Relaxed surfaces of Ho6IrO12 (R-3)

Miller indices refer to the conventional cell with roughly a = 9.8 Å, c = 9.3 Å. A slab's termination, or an adsorbate's site, needn't be the most stable one. Unless it was free, the lattice is the bulk crystal's, which may come from another functional.

A (0001) slab (24 Ho, 4 Ir and 48 O atoms, net moment 12 μB), relaxed in r2SCAN:
76
Lattice="9.693 0 0 4.8465 8.3944 0 0 0 26.645" pbc="T T F"
O 1.643 0.4 7.801
O 8.525 1.223 7.801
O 4.371 6.772 7.801
O 10.906 4.075 8.085
O 7.769 5.307 8.085
O 10.404 7.407 8.085
Ho 8.884 3.479 8.553
Ho 11.931 5.954 8.553
Ho 8.264 7.356 8.553
Ir 0 0 8.678
Ho 6.349 0.9 8.961
Ho 2.452 2.446 8.961
Ho 5.739 5.048 8.961
O 4.081 0.991 9.262
O 6.794 3.039 9.262
O 3.664 4.364 9.262
O 10.162 1.634 9.775
O 6.028 7.171 9.775
O 12.89 7.983 9.775
O 9.126 4.039 10.757
O 11.326 5.884 10.757
O 8.628 6.867 10.757
O 6.083 1.157 11.142
O 2.807 2.547 11.142
O 5.649 4.69 11.142
Ho 3.997 0.695 11.532
Ho 7.093 3.114 11.532
Ho 3.45 4.586 11.532
Ir 9.693 5.596 11.809
Ho 10.485 2.141 11.991
Ho 6.305 6.638 11.991
Ho 12.289 8.01 11.991
O 2.006 0.305 12.403
O 8.426 1.585 12.403
O 4.107 6.505 12.403
O 10.765 4.365 12.835
O 8.091 5.284 12.835
O 10.223 7.14 12.835
O 4.316 1.254 13.81
O 6.449 3.111 13.81
O 3.775 4.029 13.81
O 10.432 1.89 14.242
O 6.113 6.81 14.242
O 12.534 8.09 14.242
Ho 2.25 0.385 14.654
Ho 8.235 1.756 14.654
Ho 4.055 6.253 14.654
Ir 4.847 2.798 14.836
Ho 11.09 3.809 15.113
Ho 7.446 5.28 15.113
Ho 10.543 7.7 15.113
O 8.891 3.705 15.502
O 11.732 5.847 15.502
O 8.456 7.237 15.502
O 5.912 1.528 15.888
O 3.214 2.511 15.888
O 5.414 4.356 15.888
O 1.65 0.411 16.87
O 8.512 1.223 16.87
O 4.378 6.76 16.87
O 10.875 4.03 17.383
O 7.745 5.355 17.383
O 10.458 7.403 17.383
Ho 8.8 3.346 17.684
Ho 12.088 5.948 17.684
Ho 8.191 7.494 17.684
Ir 0 0 17.967
Ho 6.276 1.039 18.092
Ho 2.608 2.44 18.092
Ho 5.656 4.916 18.092
O 4.135 0.987 18.56
O 6.771 3.088 18.56
O 3.634 4.32 18.56
O 10.168 1.623 18.844
O 6.014 7.171 18.844
O 12.897 7.995 18.844

A (21-31) slab (24 Ho, 4 Ir and 48 O atoms, net moment 12 μB), relaxed in r2SCAN:
76
Lattice="6.389 0 0 2.8916 13.0806 0 0 0 26.5543" pbc="T T F"
O 6.392 7.581 7.734
O 3.086 9.261 7.868
O 6.089 11.414 7.928
O 3.032 5.812 8.087
O 0.441 0.22 8.318
O 2.79 1.651 8.395
Ho 7.272 9.509 8.43
Ho 4.372 7.559 8.514
Ho 7.345 12.973 8.666
Ho 4.079 10.948 8.797
Ho 3.905 4.032 8.89
Ho 7.457 6.106 8.921
Ir 1.031 1.883 8.972
O 5.507 2.306 9.135
O 1.546 3.72 9.314
O 5.391 5.58 9.433
O 8.283 11.192 9.501
O 5.286 9.273 9.662
O 8.055 7.989 10.012
O 4.112 0.141 10.746
O 1.069 1.58 10.806
O 3.935 3.924 11.008
O 4.066 11.417 11.017
O 1.343 5.742 11.329
Ho 5.071 1.998 11.532
O 3.786 7.197 11.458
Ho 5.394 5.571 11.667
Ho 8.318 11.521 11.673
Ir 1.953 7.558 11.835
Ho 4.886 9.49 11.81
Ho 1.956 3.564 11.876
Ho 5.155 12.977 12.044
O 6.432 7.819 12.261
O 2.506 9.338 12.283
O 6.222 3.579 12.505
O 6.33 11.145 12.496
O 3.197 1.848 12.689
O 6.185 0.369 12.799
O 2.132 7.154 13.755
O 5.119 5.675 13.865
O 2.095 3.944 14.049
O 4.878 9.459 14.058
O 8.702 11.266 14.271
O 4.776 12.784 14.293
Ho 6.053 7.627 14.51
Ho 6.361 3.96 14.678
Ho 6.322 11.114 14.745
Ir 9.255 13.046 14.719
Ho 2.923 1.953 14.888
Ho 2.891 9.082 14.881
Ho 3.246 5.525 15.023
O 4.531 0.326 15.096
O 0.585 1.782 15.225
O 4.382 3.6 15.546
O 7.143 9.187 15.537
O 7.248 5.943 15.748
O 4.204 7.382 15.808
O 3.153 12.615 16.542
O 5.923 11.33 16.892
O 2.926 1.943 17.121
O 2.926 9.412 17.053
O 6.77 3.803 17.241
O 2.81 5.217 17.419
Ho 0.86 1.418 17.633
Ir 7.285 5.64 17.582
Ho 4.412 3.491 17.664
Ho 7.13 9.656 17.757
Ho 3.864 7.631 17.888
Ho 6.837 13.044 18.04
Ho 3.936 11.095 18.125
O 5.527 5.872 18.159
O 7.875 7.303 18.237
O 5.285 1.711 18.467
O 5.12 9.19 18.626
O 8.123 11.343 18.686
O 4.816 13.023 18.821
